Relaxed structures from a DFT study of Ti on N's site in free-standing monolayer h-BN

They can include metastable forms and reference structures, such as a clean host or a free molecule. Learned potentials proposed many of the starting structures, and made any amorphous part.

A slab (B81N80Ti, charge -1), relaxed in rev-vdW-DF2:
162
Lattice="22.5838 0 0 -11.2919 19.5581 0 0 0 16" pbc="T T F"
N 0 14.487 6.745
B 7.521 -0.001 6.838
B 10.035 -0.001 6.791
B 12.549 -0.001 6.791
B 15.062 -0.001 6.839
N 10.036 1.448 6.806
N 12.548 1.448 6.806
B 8.777 2.171 6.833
B 11.292 2.171 6.809
B 13.807 2.171 6.833
N 8.78 3.62 6.842
N 11.292 3.621 6.819
N 13.804 3.62 6.841
B 10.035 4.344 6.829
B 12.549 4.344 6.828
N 10.036 5.794 6.83
N 12.548 5.794 6.829
B 8.779 6.517 6.84
B 11.292 6.518 6.827
B 13.805 6.517 6.838
N 6.271 7.967 6.842
N 8.781 7.968 6.83
N 11.292 7.968 6.825
N 13.803 7.968 6.828
N 16.313 7.967 6.838
B -5.014 8.689 6.829
B -2.506 8.687 6.835
B 0 8.687 6.841
B 2.506 8.687 6.838
B 5.014 8.689 6.833
B 7.525 8.691 6.829
B 10.036 8.693 6.827
B 12.548 8.693 6.826
B 15.059 8.691 6.826
N -5.017 10.14 6.802
N -2.508 10.14 6.793
N 0 10.14 6.793
N 2.508 10.14 6.796
N 5.017 10.14 6.806
N 7.527 10.142 6.818
N 10.037 10.143 6.829
N 12.547 10.143 6.828
N 15.057 10.142 6.815
B -6.272 10.866 6.805
B -3.762 10.864 6.787
B -1.254 10.863 6.779
B 1.254 10.863 6.78
B 3.762 10.864 6.79
B 6.272 10.866 6.808
B 8.782 10.869 6.828
B 11.292 10.87 6.838
B 13.802 10.869 6.826
N -6.273 12.316 6.802
N -3.764 12.314 6.772
N -1.255 12.314 6.756
N 1.255 12.314 6.758
N 3.764 12.314 6.775
N 6.273 12.316 6.806
N 8.783 12.317 6.841
N 13.801 12.317 6.838
B -7.529 13.045 6.83
B -5.019 13.041 6.788
B -2.509 13.039 6.76
B 0 13.038 6.751
B 2.509 13.039 6.762
B 5.019 13.041 6.791
B 7.529 13.045 6.832
N -5.019 14.489 6.794
N -2.51 14.488 6.757
N 2.509 14.488 6.759
N 5.019 14.489 6.797
B -6.276 15.218 6.836
B -3.766 15.214 6.78
B -1.255 15.212 6.751
B 1.255 15.212 6.752
B 3.766 15.214 6.782
B 6.276 15.218 6.839
N -3.765 16.661 6.793
N -1.255 16.661 6.758
N 1.255 16.661 6.759
N 3.765 16.661 6.795
B -5.023 17.388 6.842
B -2.512 17.386 6.781
B 0 17.385 6.762
B 2.512 17.386 6.782
B 5.023 17.388 6.844
N -2.511 18.834 6.796
N 0 18.833 6.775
N 2.511 18.833 6.797
N 7.524 1.448 6.856
N 15.06 1.448 6.855
B 6.261 2.169 6.915
B 16.322 2.169 6.914
N 6.27 3.62 6.921
N 16.314 3.62 6.919
B 7.52 4.342 6.874
B 15.064 4.342 6.872
N 5.015 5.793 6.921
N 7.525 5.793 6.863
N 15.058 5.793 6.86
N 17.569 5.793 6.918
B -3.755 6.511 6.912
B 3.755 6.511 6.914
B 6.266 6.515 6.874
B 16.318 6.515 6.87
N -3.761 7.965 6.852
N -1.253 7.966 6.866
N 1.253 7.966 6.868
N 3.761 7.965 6.855
N 11.292 12.317 6.86
B 10.038 13.048 6.872
B 12.546 13.048 6.871
N -7.529 14.491 6.853
N 7.529 14.491 6.855
N 10.037 14.492 6.919
N 12.546 14.492 6.918
B -8.785 15.224 6.912
B 8.785 15.224 6.914
N -6.275 16.663 6.868
N 6.274 16.663 6.87
N -5.021 18.834 6.869
N 5.021 18.834 6.87
B 5.008 0 6.955
B 17.575 0 6.955
N 5.013 1.447 6.974
N 17.571 1.447 6.974
B 5.006 4.339 6.976
B 17.578 4.339 6.974
N -2.505 5.791 6.972
N 0 5.792 7.019
N 2.505 5.791 6.974
B -1.25 6.51 6.953
B 1.25 6.51 6.954
B 11.292 15.227 6.974
N -8.784 16.666 6.973
N 8.784 16.666 6.974
B -7.533 17.394 6.954
B 7.533 17.394 6.955
N -7.531 18.835 7.02
N 7.531 18.835 7.021
B 3.745 2.164 7.106
B 18.839 2.164 7.105
N 3.762 3.621 7.086
N 18.821 3.621 7.084
B -2.492 4.334 7.104
B 2.492 4.334 7.105
N 11.292 16.662 7.085
B -10.039 17.406 7.104
B 10.039 17.406 7.105
B 2.501 0.005 7.204
B 20.083 0.005 7.204
B 0 4.336 7.203
N 2.513 1.447 7.288
N 20.071 1.447 7.288
N -1.255 3.626 7.287
N 1.255 3.626 7.288
N -10.034 18.831 7.288
N 10.034 18.831 7.288
B 1.285 2.191 7.698
B 21.299 2.191 7.698
B 11.292 19.523 7.698
Ti 0 1.449 9.255
